Relaxed structures from a DFT study of an adlayer of AlF on Mo(321)

They can include metastable forms and reference structures, such as a clean host or a free molecule. Learned potentials proposed many of the starting structures, and made any amorphous part.

A slab (Al13F13Mo66), relaxed in rev-vdW-DF2 with the first 30 atoms held:
92
Lattice="9.9571 0 0 -1.9914 11.1768 0 0 0 25" pbc="T T F"
Mo 0 0 6
Mo 7.966 1.863 6
Mo 5.974 3.726 6
Mo 3.983 5.588 6
Mo 1.991 7.451 6
Mo 0 9.314 6
Mo 2.987 0.532 6.841
Mo 0.996 2.395 6.841
Mo 8.961 4.258 6.841
Mo 6.97 6.121 6.841
Mo 4.978 7.983 6.841
Mo 2.987 9.846 6.841
Mo 5.974 1.065 7.683
Mo 3.983 2.927 7.683
Mo 1.991 4.79 7.683
Mo 0 6.653 7.683
Mo 7.966 8.516 7.683
Mo 5.974 10.379 7.683
Mo 8.961 1.597 8.525
Mo 6.97 3.46 8.525
Mo 4.978 5.322 8.525
Mo 2.987 7.185 8.525
Mo 0.996 9.048 8.525
Mo -0.996 10.911 8.525
Mo 3.983 0.266 9.366
Mo 1.991 2.129 9.366
Mo 0 3.992 9.366
Mo 7.966 5.854 9.366
Mo 5.974 7.717 9.366
Mo 3.983 9.58 9.366
Mo 6.968 0.798 10.204
Mo 4.977 2.659 10.204
Mo 2.993 4.52 10.204
Mo 1 6.38 10.203
Mo -0.992 8.249 10.196
Mo 6.97 10.114 10.204
Mo 0.033 1.337 11.059
Mo 7.999 3.198 11.055
Mo 6.013 5.06 11.06
Mo 4.022 6.922 11.056
Mo 2.031 8.782 11.056
Mo 0.033 10.657 11.053
Mo 2.998 1.843 11.923
Mo 1.018 3.677 11.875
Mo -0.961 5.546 11.895
Mo 6.999 7.413 11.87
Mo 4.999 9.276 11.882
Mo 3.007 11.141 11.887
Mo 0.017 8 12.647
Mo 7.953 0.54 12.669
Mo 5.954 2.398 12.676
Mo 3.972 4.264 12.656
Mo 1.985 6.1 12.675
Mo 7.962 9.852 12.653
Mo 0.984 1.037 13.643
Mo 8.974 2.911 13.626
Mo 6.997 4.76 13.64
Mo 5.007 6.634 13.648
Mo 2.995 8.503 13.641
Mo 0.999 10.373 13.647
Mo 0.103 5.285 14.332
Mo 8.16 7.158 14.304
Mo 6.095 9.016 14.333
Mo 4.104 10.844 14.342
Mo 4.087 1.548 14.358
Mo 2.131 3.419 14.53
Al 4.831 4.15 15.134
Al 8.705 0.324 15.204
Al 6.712 2.152 15.187
Al 2.787 5.972 15.158
Al 0.748 7.811 15.196
Al -1.28 9.63 15.197
Al 2.064 0.719 16.136
Al 7.981 4.477 16.139
Al 6.374 6.716 16.057
Al 4.165 8.258 16.147
Al 2.159 10.114 16.138
Al 0.17 2.651 16.171
F 8.968 1.25 16.764
F 6.992 3.011 16.784
F 3.119 6.814 16.785
F 1.105 8.678 16.78
F -0.946 10.439 16.801
Al 2.808 3.777 16.997
F 4.594 4.165 17.021
F 3.397 0.133 17.279
F -0.645 3.888 17.253
F 7.125 5.601 17.301
F 5.445 7.627 17.323
F 3.442 9.473 17.294
F 1.3 1.773 17.435
F 2.362 4.074 18.565

A slab (Al13F13Mo66), relaxed in rev-vdW-DF2 with the first 30 atoms held:
92
Lattice="9.9571 0 0 -1.9914 11.1768 0 0 0 25" pbc="T T F"
Mo 0 0 6
Mo 7.966 1.863 6
Mo 5.974 3.726 6
Mo 3.983 5.588 6
Mo 1.991 7.451 6
Mo 0 9.314 6
Mo 2.987 0.532 6.841
Mo 0.996 2.395 6.841
Mo 8.961 4.258 6.841
Mo 6.97 6.121 6.841
Mo 4.978 7.983 6.841
Mo 2.987 9.846 6.841
Mo 5.974 1.065 7.683
Mo 3.983 2.927 7.683
Mo 1.991 4.79 7.683
Mo 0 6.653 7.683
Mo 7.966 8.516 7.683
Mo 5.974 10.379 7.683
Mo 8.961 1.597 8.525
Mo 6.97 3.46 8.525
Mo 4.978 5.322 8.525
Mo 2.987 7.185 8.525
Mo 0.996 9.048 8.525
Mo -0.996 10.911 8.525
Mo 3.983 0.266 9.366
Mo 1.991 2.129 9.366
Mo 0 3.992 9.366
Mo 7.966 5.854 9.366
Mo 5.974 7.717 9.366
Mo 3.983 9.58 9.366
Mo 6.969 0.799 10.204
Mo 4.977 2.659 10.205
Mo 2.992 4.521 10.203
Mo 0.997 6.381 10.201
Mo -0.991 8.247 10.197
Mo 6.971 10.113 10.2
Mo 0.033 1.339 11.055
Mo 7.998 3.201 11.059
Mo 6.013 5.061 11.057
Mo 4.021 6.925 11.059
Mo 2.032 8.78 11.061
Mo 0.037 10.655 11.051
Mo 3.002 1.84 11.916
Mo 1.016 3.679 11.876
Mo -0.968 5.549 11.9
Mo 7 7.417 11.879
Mo 4.998 9.281 11.873
Mo 3.013 11.131 11.887
Mo 7.983 9.861 12.643
Mo 7.965 0.539 12.667
Mo 5.957 2.398 12.672
Mo 3.965 4.26 12.662
Mo 1.974 6.102 12.665
Mo 0.014 7.996 12.66
Mo 1 1.056 13.644
Mo 8.973 2.918 13.622
Mo 6.978 4.76 13.645
Mo 4.997 6.627 13.614
Mo 3.003 8.496 13.673
Mo 1.008 10.373 13.651
Mo 4.091 1.541 14.345
Mo 0.096 5.277 14.337
Mo 8.146 7.157 14.335
Mo 6.168 9.026 14.338
Mo 4.112 10.875 14.343
Mo 2.12 3.421 14.511
Al 2.808 6.06 15.131
Al 8.719 0.347 15.199
Al 6.71 2.182 15.196
Al 4.778 4.12 15.158
Al 0.751 7.816 15.214
Al -1.249 9.657 15.191
Al 6.227 6.697 16.031
Al 4.344 8.595 16.068
Al 2.136 10.109 16.146
Al 2.077 0.766 16.159
Al 0.192 2.708 16.207
Al 7.971 4.541 16.153
F 8.942 1.302 16.739
F 6.984 3.067 16.782
F 1.12 8.661 16.81
F -0.932 10.463 16.795
F 4.566 4.199 17.026
F 2.708 6.023 16.992
Al 2.73 4.182 17.094
F 3.406 0.158 17.276
F -0.664 3.937 17.273
F 7.076 5.668 17.29
F 5.092 7.428 17.278
F 3.432 9.515 17.332
F 1.258 1.775 17.419
F 2.322 3.888 18.673

A slab (Al13F13Mo66), relaxed in rev-vdW-DF2 with the first 30 atoms held:
92
Lattice="9.9571 0 0 -1.9914 11.1768 0 0 0 25" pbc="T T F"
Mo 0 0 6
Mo 7.966 1.863 6
Mo 5.974 3.726 6
Mo 3.983 5.588 6
Mo 1.991 7.451 6
Mo 0 9.314 6
Mo 2.987 0.532 6.841
Mo 0.996 2.395 6.841
Mo 8.961 4.258 6.841
Mo 6.97 6.121 6.841
Mo 4.978 7.983 6.841
Mo 2.987 9.846 6.841
Mo 5.974 1.065 7.683
Mo 3.983 2.927 7.683
Mo 1.991 4.79 7.683
Mo 0 6.653 7.683
Mo 7.966 8.516 7.683
Mo 5.974 10.379 7.683
Mo 8.961 1.597 8.525
Mo 6.97 3.46 8.525
Mo 4.978 5.322 8.525
Mo 2.987 7.185 8.525
Mo 0.996 9.048 8.525
Mo -0.996 10.911 8.525
Mo 3.983 0.266 9.366
Mo 1.991 2.129 9.366
Mo 0 3.992 9.366
Mo 7.966 5.854 9.366
Mo 5.974 7.717 9.366
Mo 3.983 9.58 9.366
Mo 6.966 0.797 10.203
Mo 4.975 2.656 10.203
Mo 2.995 4.52 10.206
Mo 1.001 6.382 10.205
Mo -0.992 8.251 10.2
Mo 6.971 10.113 10.203
Mo 7.998 3.195 11.042
Mo 0.037 1.334 11.058
Mo 6.009 5.057 11.055
Mo 4.018 6.925 11.056
Mo 2.028 8.783 11.063
Mo 0.036 10.655 11.054
Mo 3.001 1.839 11.928
Mo 1.03 3.676 11.872
Mo -0.964 5.545 11.888
Mo 6.997 7.415 11.878
Mo 4.999 9.284 11.883
Mo 3.007 11.142 11.894
Mo 7.953 0.531 12.669
Mo 5.961 2.395 12.677
Mo 3.98 4.265 12.655
Mo 1.989 6.104 12.682
Mo -0.003 7.995 12.656
Mo 7.96 9.847 12.665
Mo 0.996 1.022 13.635
Mo 8.95 2.906 13.591
Mo 6.992 4.777 13.623
Mo 4.993 6.648 13.62
Mo 2.995 8.504 13.644
Mo 0.999 10.364 13.658
Mo 0.107 5.29 14.299
Mo 8.098 7.141 14.325
Mo 6.105 8.999 14.345
Mo 4.121 1.549 14.382
Mo 4.121 10.858 14.352
Mo 2.135 3.402 14.541
Al 4.793 4.115 15.138
Al 8.701 0.328 15.227
Al 6.736 2.191 15.208
Al 2.748 5.931 15.201
Al 0.717 7.78 15.196
Al -1.277 9.636 15.219
Al 0.074 2.673 15.951
Al 8.104 4.529 16.126
Al 6.203 6.45 16.135
Al 4.178 8.244 16.138
Al 2.16 10.036 16.114
Al 2.123 0.713 16.162
F 5.139 5.011 16.725
F 9.201 1.249 16.805
F 7.049 3.102 16.785
F 3.109 6.823 16.766
F 1.091 8.623 16.783
F -0.917 10.497 16.825
Al 2.529 3.446 17.048
F -0.552 3.849 17.236
F 3.471 0.041 17.266
F 7.463 5.76 17.294
F 5.457 7.621 17.304
F 3.452 9.44 17.283
F 1.822 1.84 17.656
F 2.974 4.179 18.463

A slab (Al13F13Mo66), relaxed in rev-vdW-DF2 with the first 30 atoms held:
92
Lattice="9.9571 0 0 -1.9914 11.1768 0 0 0 25" pbc="T T F"
Mo 0 0 6
Mo 7.966 1.863 6
Mo 5.974 3.726 6
Mo 3.983 5.588 6
Mo 1.991 7.451 6
Mo 0 9.314 6
Mo 2.987 0.532 6.841
Mo 0.996 2.395 6.841
Mo 8.961 4.258 6.841
Mo 6.97 6.121 6.841
Mo 4.978 7.983 6.841
Mo 2.987 9.846 6.841
Mo 5.974 1.065 7.683
Mo 3.983 2.927 7.683
Mo 1.991 4.79 7.683
Mo 0 6.653 7.683
Mo 7.966 8.516 7.683
Mo 5.974 10.379 7.683
Mo 8.961 1.597 8.525
Mo 6.97 3.46 8.525
Mo 4.978 5.322 8.525
Mo 2.987 7.185 8.525
Mo 0.996 9.048 8.525
Mo -0.996 10.911 8.525
Mo 3.983 0.266 9.366
Mo 1.991 2.129 9.366
Mo 0 3.992 9.366
Mo 7.966 5.854 9.366
Mo 5.974 7.717 9.366
Mo 3.983 9.58 9.366
Mo 6.974 0.797 10.198
Mo 4.983 2.661 10.201
Mo 2.984 4.519 10.205
Mo 0.99 6.384 10.203
Mo -0.991 8.252 10.211
Mo 6.973 10.113 10.203
Mo 4.007 6.916 11.04
Mo 2.023 8.781 11.044
Mo 0.046 1.327 11.059
Mo 8.008 3.197 11.05
Mo 6.013 5.058 11.057
Mo 0.041 10.652 11.077
Mo 3.02 1.833 11.891
Mo 1.028 3.674 11.89
Mo -0.988 5.567 11.921
Mo 6.982 7.415 11.876
Mo 4.999 9.278 11.893
Mo 3.008 11.151 11.892
Mo 7.964 0.551 12.666
Mo 5.979 2.4 12.65
Mo 3.978 4.24 12.678
Mo 1.972 6.127 12.662
Mo -0.026 7.986 12.671
Mo 7.931 9.824 12.682
Mo 6.971 4.763 13.597
Mo 4.947 6.624 13.556
Mo 2.97 8.487 13.611
Mo 1.029 10.351 13.566
Mo 1.018 1.04 13.661
Mo 8.986 2.902 13.65
Mo 2.122 3.455 14.334
Mo 0.109 5.264 14.312
Mo 6.029 9.035 14.316
Mo 4.101 10.904 14.331
Mo 4.127 1.577 14.456
Mo 8.014 7.13 14.532
Al 8.681 0.327 15.215
Al 6.766 2.328 15.189
Al 2.757 5.991 15.207
Al 0.751 7.807 15.198
Al -1.21 9.697 15.173
Al 4.713 4.156 15.282
Al 5.929 6.675 16.005
Al 2.308 0.782 16.065
Al 0.175 2.513 16.129
Al 3.673 8.59 16.174
Al 8.266 4.694 16.278
Al 4.997 0.391 16.747
F 9.044 1.141 16.82
F 7.12 3.33 16.763
F 2.912 6.982 16.806
F -0.445 10.436 16.759
F 5.252 5.202 16.85
Al 8.561 7.464 17.123
F 0.407 7.746 17.079
F 5.155 7.969 17.081
F 1.485 1.888 17.258
F -0.408 3.745 17.263
F 2.999 9.781 17.353
F 8.299 5.782 17.784
F 5.475 1.149 18.151
F 7.967 8.445 18.327

A slab (Al14F14Mo66), relaxed in rev-vdW-DF2 with the first 30 atoms held:
94
Lattice="9.9571 0 0 -1.9914 11.1768 0 0 0 25" pbc="T T F"
Mo 0 0 6
Mo 7.966 1.863 6
Mo 5.974 3.726 6
Mo 3.983 5.588 6
Mo 1.991 7.451 6
Mo 0 9.314 6
Mo 2.987 0.532 6.841
Mo 0.996 2.395 6.841
Mo 8.961 4.258 6.841
Mo 6.97 6.121 6.841
Mo 4.978 7.983 6.841
Mo 2.987 9.846 6.841
Mo 5.974 1.065 7.683
Mo 3.983 2.927 7.683
Mo 1.991 4.79 7.683
Mo 0 6.653 7.683
Mo 7.966 8.516 7.683
Mo 5.974 10.379 7.683
Mo 8.961 1.597 8.525
Mo 6.97 3.46 8.525
Mo 4.978 5.322 8.525
Mo 2.987 7.185 8.525
Mo 0.996 9.048 8.525
Mo -0.996 10.911 8.525
Mo 3.983 0.266 9.366
Mo 1.991 2.129 9.366
Mo 0 3.992 9.366
Mo 7.966 5.854 9.366
Mo 5.974 7.717 9.366
Mo 3.983 9.58 9.366
Mo 6.981 0.797 10.2
Mo 4.982 2.663 10.19
Mo 2.984 4.52 10.191
Mo 0.99 6.395 10.207
Mo -0.993 8.25 10.218
Mo 6.978 10.106 10.213
Mo 6.011 5.071 11.033
Mo 4.011 6.929 11.037
Mo 0.046 1.314 11.057
Mo 8.011 3.197 11.065
Mo 2.026 8.787 11.076
Mo 0.035 10.63 11.071
Mo 3.005 1.813 11.869
Mo 1.001 3.704 11.884
Mo -0.986 5.577 11.905
Mo 6.991 7.426 11.901
Mo 5.008 9.274 11.871
Mo 3 11.14 11.865
Mo 5.957 2.414 12.62
Mo 3.97 4.272 12.637
Mo 1.976 6.138 12.645
Mo 7.963 0.53 12.679
Mo -0.025 7.96 12.714
Mo 7.937 9.82 12.73
Mo 1.017 1.019 13.649
Mo 9.001 2.915 13.596
Mo 6.994 4.772 13.598
Mo 4.987 6.632 13.555
Mo 3.039 8.493 13.619
Mo 1.031 10.319 13.662
Mo 4.082 1.589 14.32
Mo 2.097 3.454 14.261
Mo 4.08 10.895 14.278
Mo 0.123 5.303 14.494
Mo 6.053 9.013 14.471
Mo 8.038 7.155 14.567
Al 6.734 2.148 15.107
Al 4.78 3.984 15.127
Al 2.913 6.025 15.127
Al 8.878 0.444 15.169
Al 0.903 7.892 15.213
Al -1.106 9.742 15.214
Al 8.153 4.325 15.949
Al 5.895 6.307 15.943
Al 2.005 1.489 16.119
Al 2.184 10.687 16.13
F 7.322 2.865 16.72
Al 1.283 4.45 16.741
Al 5.072 10.232 16.724
F 5.264 4.731 16.751
F 8.255 0.476 16.96
F 2.766 5.52 16.969
Al -0.624 6.483 17.111
F 0.745 7.775 17.08
Al 7.213 8.415 17.091
F -1.465 9.801 17.051
F 2.903 0.333 17.269
F 1.522 2.772 17.463
F 3.404 10.314 17.54
F 8.077 5.132 17.57
F 5.96 7.058 17.558
F 0.512 5.377 18.112
F 6.026 9.444 18.077
F 8.389 7.572 18.235

A slab (Al14F14Mo66), relaxed in rev-vdW-DF2 with the first 30 atoms held:
94
Lattice="9.9571 0 0 -1.9914 11.1768 0 0 0 25" pbc="T T F"
Mo 0 0 6
Mo 7.966 1.863 6
Mo 5.974 3.726 6
Mo 3.983 5.588 6
Mo 1.991 7.451 6
Mo 0 9.314 6
Mo 2.987 0.532 6.841
Mo 0.996 2.395 6.841
Mo 8.961 4.258 6.841
Mo 6.97 6.121 6.841
Mo 4.978 7.983 6.841
Mo 2.987 9.846 6.841
Mo 5.974 1.065 7.683
Mo 3.983 2.927 7.683
Mo 1.991 4.79 7.683
Mo 0 6.653 7.683
Mo 7.966 8.516 7.683
Mo 5.974 10.379 7.683
Mo 8.961 1.597 8.525
Mo 6.97 3.46 8.525
Mo 4.978 5.322 8.525
Mo 2.987 7.185 8.525
Mo 0.996 9.048 8.525
Mo -0.996 10.911 8.525
Mo 3.983 0.266 9.366
Mo 1.991 2.129 9.366
Mo 0 3.992 9.366
Mo 7.966 5.854 9.366
Mo 5.974 7.717 9.366
Mo 3.983 9.58 9.366
Mo 6.982 0.799 10.203
Mo 4.983 2.664 10.192
Mo 2.983 4.52 10.191
Mo 0.989 6.392 10.207
Mo -0.995 8.249 10.22
Mo 6.978 10.107 10.211
Mo 6.013 5.064 11.039
Mo 4.015 6.919 11.033
Mo 0.042 1.316 11.059
Mo 8.011 3.198 11.067
Mo 2.025 8.781 11.063
Mo 0.03 10.636 11.063
Mo 3.001 1.822 11.87
Mo 0.997 3.713 11.898
Mo -0.987 5.579 11.915
Mo 6.992 7.423 11.901
Mo 5.006 9.271 11.869
Mo 3 11.142 11.858
Mo 5.944 2.402 12.632
Mo 3.967 4.267 12.645
Mo 1.977 6.137 12.644
Mo 7.95 0.524 12.678
Mo -0.024 7.962 12.706
Mo 7.928 9.82 12.722
Mo 1.018 1.02 13.649
Mo 8.979 2.898 13.589
Mo 6.99 4.771 13.598
Mo 4.993 6.627 13.568
Mo 3.044 8.489 13.576
Mo 1.026 10.327 13.609
Mo 4.07 1.559 14.32
Mo 2.099 3.461 14.277
Mo 4.033 10.852 14.299
Mo 0.134 5.334 14.539
Mo 6.03 9.013 14.465
Mo 8.04 7.169 14.586
Al 6.695 2.081 15.114
Al 4.781 3.971 15.131
Al 2.916 6.034 15.137
Al 8.885 0.454 15.155
Al 0.926 7.921 15.206
Al -1.1 9.752 15.184
Al 8.153 4.178 15.92
Al 5.926 6.29 15.959
Al 1.978 1.511 16.131
Al 2.151 10.479 16.242
F 7.258 2.781 16.734
Al 5.128 10.254 16.746
Al 1.305 4.51 16.768
F 5.272 4.722 16.754
F 1.48 8.871 16.833
F 8.328 0.474 16.961
F 2.793 5.546 17.004
Al -0.784 6.337 16.994
F -1.421 9.803 17.03
Al 7.28 8.4 17.067
F 2.928 0.381 17.238
F 1.522 2.829 17.485
F 8.039 4.998 17.565
F 6.031 7.04 17.578
F 3.527 10.433 17.594
F 0.496 5.516 18.082
F 6.105 9.43 18.062
F 8.523 7.547 18.177

A slab (Al14F14Mo66), relaxed in rev-vdW-DF2 with the first 30 atoms held:
94
Lattice="9.9571 0 0 -1.9914 11.1768 0 0 0 25" pbc="T T F"
Mo 0 0 6
Mo 7.966 1.863 6
Mo 5.974 3.726 6
Mo 3.983 5.588 6
Mo 1.991 7.451 6
Mo 0 9.314 6
Mo 2.987 0.532 6.841
Mo 0.996 2.395 6.841
Mo 8.961 4.258 6.841
Mo 6.97 6.121 6.841
Mo 4.978 7.983 6.841
Mo 2.987 9.846 6.841
Mo 5.974 1.065 7.683
Mo 3.983 2.927 7.683
Mo 1.991 4.79 7.683
Mo 0 6.653 7.683
Mo 7.966 8.516 7.683
Mo 5.974 10.379 7.683
Mo 8.961 1.597 8.525
Mo 6.97 3.46 8.525
Mo 4.978 5.322 8.525
Mo 2.987 7.185 8.525
Mo 0.996 9.048 8.525
Mo -0.996 10.911 8.525
Mo 3.983 0.266 9.366
Mo 1.991 2.129 9.366
Mo 0 3.992 9.366
Mo 7.966 5.854 9.366
Mo 5.974 7.717 9.366
Mo 3.983 9.58 9.366
Mo 6.977 0.792 10.196
Mo 4.98 2.655 10.198
Mo 2.988 4.521 10.194
Mo 0.993 6.386 10.199
Mo -0.994 8.249 10.206
Mo 6.972 10.103 10.202
Mo 0.04 1.327 11.06
Mo 8.002 3.201 11.051
Mo 6.008 5.055 11.057
Mo 4.012 6.931 11.051
Mo 2.026 8.79 11.059
Mo 0.036 10.652 11.057
Mo 3.011 1.829 11.889
Mo 1.02 3.687 11.869
Mo -0.991 5.572 11.902
Mo 6.988 7.401 11.879
Mo 4.999 9.291 11.935
Mo 3.013 11.129 11.869
Mo 7.964 0.54 12.65
Mo 5.983 2.382 12.645
Mo 1.996 6.128 12.644
Mo 3.998 4.278 12.652
Mo -0.015 7.989 12.659
Mo 7.946 9.825 12.68
Mo 1.011 1.038 13.639
Mo 8.981 2.918 13.632
Mo 5.002 6.651 13.626
Mo 2.992 8.486 13.648
Mo 1.039 10.358 13.638
Mo 6.967 4.772 13.652
Mo 4.135 1.593 14.32
Mo 2.168 3.433 14.345
Mo 0.15 5.294 14.32
Mo 6.052 8.991 14.343
Mo 8.083 7.154 14.534
Mo 4.164 10.898 14.494
Al 8.81 0.435 15.131
Al -1.132 9.77 15.123
Al 6.785 2.337 15.156
Al 4.75 4.089 15.193
Al 2.737 5.912 15.166
Al 0.789 7.833 15.17
Al 2.199 1.157 16.046
Al 0.25 3.003 16.041
Al 8.212 4.817 16.072
Al 2.209 10.437 16.099
Al 6.111 6.432 16.231
Al 3.877 8.257 16.181
F 4.901 5.029 16.746
F 2.962 6.713 16.782
F 8.641 0.412 17
F 6.742 2.196 17.037
F 0.517 7.835 17.038
F -1.236 9.753 16.984
Al 6.81 0.361 17.055
Al -1.304 7.919 17.088
F 3.075 0.121 17.278
F 1.063 1.896 17.278
F 9.121 3.75 17.285
F 5.238 7.68 17.268
F 2.782 9.196 17.315
F 7.156 5.403 17.412
F 8.161 7.61 18.639
F 4.389 11.051 18.58

A slab (Al14F14Mo66), relaxed in rev-vdW-DF2 with the first 30 atoms held:
94
Lattice="9.9571 0 0 -1.9914 11.1768 0 0 0 25" pbc="T T F"
Mo 0 0 6
Mo 7.966 1.863 6
Mo 5.974 3.726 6
Mo 3.983 5.588 6
Mo 1.991 7.451 6
Mo 0 9.314 6
Mo 2.987 0.532 6.841
Mo 0.996 2.395 6.841
Mo 8.961 4.258 6.841
Mo 6.97 6.121 6.841
Mo 4.978 7.983 6.841
Mo 2.987 9.846 6.841
Mo 5.974 1.065 7.683
Mo 3.983 2.927 7.683
Mo 1.991 4.79 7.683
Mo 0 6.653 7.683
Mo 7.966 8.516 7.683
Mo 5.974 10.379 7.683
Mo 8.961 1.597 8.525
Mo 6.97 3.46 8.525
Mo 4.978 5.322 8.525
Mo 2.987 7.185 8.525
Mo 0.996 9.048 8.525
Mo -0.996 10.911 8.525
Mo 3.983 0.266 9.366
Mo 1.991 2.129 9.366
Mo 0 3.992 9.366
Mo 7.966 5.854 9.366
Mo 5.974 7.717 9.366
Mo 3.983 9.58 9.366
Mo 6.975 0.794 10.194
Mo 4.979 2.655 10.199
Mo 2.989 4.519 10.196
Mo 0.992 6.387 10.198
Mo -0.992 8.25 10.211
Mo 6.975 10.102 10.203
Mo 8.002 3.203 11.048
Mo 4.008 6.928 11.045
Mo 0.043 1.326 11.052
Mo 6.013 5.056 11.062
Mo 2.023 8.789 11.063
Mo 0.036 10.648 11.06
Mo 3.015 1.821 11.902
Mo 1.027 3.693 11.869
Mo -0.992 5.575 11.901
Mo 6.993 7.402 11.882
Mo 4.998 9.286 11.93
Mo 3.006 11.127 11.872
Mo 7.963 0.541 12.626
Mo 1.998 6.128 12.645
Mo 5.969 2.374 12.654
Mo 3.997 4.266 12.659
Mo -0.007 7.985 12.672
Mo 7.953 9.83 12.691
Mo 1.015 1.054 13.634
Mo 8.97 2.911 13.59
Mo 4.973 6.633 13.6
Mo 6.986 4.75 13.656
Mo 2.983 8.483 13.658
Mo 1.034 10.366 13.666
Mo 4.094 1.603 14.329
Mo 2.183 3.432 14.345
Mo 0.169 5.272 14.325
Mo 6.044 9.016 14.321
Mo 8.066 7.154 14.528
Mo 4.163 10.899 14.472
Al 8.796 0.42 15.099
Al 6.768 2.331 15.161
Al 2.754 5.905 15.178
Al 0.784 7.813 15.204
Al -1.164 9.668 15.156
Al 4.78 4.15 15.252
Al 0.225 2.946 15.997
Al 6.031 6.563 16.013
Al 2.014 0.863 16.142
Al 8.303 4.889 16.141
Al 2.271 10.464 16.108
Al 3.811 8.248 16.186
F 3.013 6.655 16.826
F -0.884 10.523 16.766
F 5.372 5.066 16.875
Al 6.817 0.332 17.044
F 8.636 0.428 16.973
F 6.657 2.154 17.035
Al -1.336 7.518 17.145
F 0.459 7.783 17.092
F 8.928 3.479 17.188
F 5.236 7.76 17.195
F 3.352 0.35 17.289
F 1.106 1.97 17.276
F 2.722 9.175 17.324
F 8.496 5.817 17.763
F 7.98 8.436 18.369
F 4.409 10.983 18.559

A slab (Al16F16Mo66), relaxed in rev-vdW-DF2 with the first 30 atoms held:
98
Lattice="9.9571 0 0 -1.9914 11.1768 0 0 0 25" pbc="T T F"
Mo 0 0 6
Mo 7.966 1.863 6
Mo 5.974 3.726 6
Mo 3.983 5.588 6
Mo 1.991 7.451 6
Mo 0 9.314 6
Mo 2.987 0.532 6.841
Mo 0.996 2.395 6.841
Mo 8.961 4.258 6.841
Mo 6.97 6.121 6.841
Mo 4.978 7.983 6.841
Mo 2.987 9.846 6.841
Mo 5.974 1.065 7.683
Mo 3.983 2.927 7.683
Mo 1.991 4.79 7.683
Mo 0 6.653 7.683
Mo 7.966 8.516 7.683
Mo 5.974 10.379 7.683
Mo 8.961 1.597 8.525
Mo 6.97 3.46 8.525
Mo 4.978 5.322 8.525
Mo 2.987 7.185 8.525
Mo 0.996 9.048 8.525
Mo -0.996 10.911 8.525
Mo 3.983 0.266 9.366
Mo 1.991 2.129 9.366
Mo 0 3.992 9.366
Mo 7.966 5.854 9.366
Mo 5.974 7.717 9.366
Mo 3.983 9.58 9.366
Mo 6.981 0.788 10.199
Mo 4.984 2.658 10.19
Mo 2.984 4.521 10.193
Mo 0.989 6.381 10.202
Mo -0.996 8.247 10.218
Mo 6.983 10.106 10.211
Mo 6.006 5.063 11.045
Mo 4.014 6.921 11.029
Mo 2.015 8.776 11.03
Mo 0.037 1.329 11.076
Mo 8.001 3.195 11.052
Mo 0.035 10.643 11.08
Mo 2.998 1.843 11.878
Mo 1.005 3.701 11.897
Mo -0.987 5.567 11.907
Mo 6.986 7.424 11.905
Mo 5.003 9.28 11.878
Mo 3.011 11.147 11.86
Mo 5.975 2.387 12.641
Mo 3.982 4.258 12.635
Mo 1.962 6.101 12.638
Mo 7.957 0.517 12.662
Mo -0.019 7.967 12.705
Mo 7.956 9.825 12.709
Mo 2.974 8.482 13.496
Mo 8.955 2.903 13.6
Mo 6.987 4.79 13.603
Mo 4.991 6.646 13.585
Mo 1.053 10.374 13.587
Mo 1.065 1.01 13.652
Mo 4.143 1.556 14.361
Mo 2.112 3.47 14.393
Mo 0.137 5.298 14.549
Mo 8.097 7.147 14.54
Mo 6.109 8.983 14.511
Mo 4.11 10.804 14.47
Al 8.837 0.322 15.104
Al 6.784 2.103 15.128
Al 4.83 3.999 15.108
Al 2.888 5.957 15.078
Al 0.961 7.881 15.164
Al -1.029 9.764 15.173
Al 0.233 2.564 15.835
Al 3.877 8.444 15.838
Al 8.056 4.389 15.967
Al 5.967 6.352 15.966
Al 4.772 0.311 16.579
Al 2.944 2.192 16.552
F 5.263 4.795 16.747
F 7.212 2.909 16.751
F 8.516 0.519 16.983
Al 1.561 4.546 17.03
F 2.853 5.871 16.967
F 0.822 7.867 17.002
F -1.284 9.812 16.993
Al -0.483 6.48 17.1
Al 7.367 8.443 17.102
Al 5.227 10.375 17.054
F 0.229 3.043 17.554
F 8.204 5.14 17.596
F 6.15 7.069 17.601
F 3.95 8.814 17.56
F 3.373 0.791 17.711
F 2.726 3.411 17.916
F 5.989 0.183 17.996
F 0.669 5.566 18.223
F 8.552 7.592 18.205
F 6.368 9.523 18.192
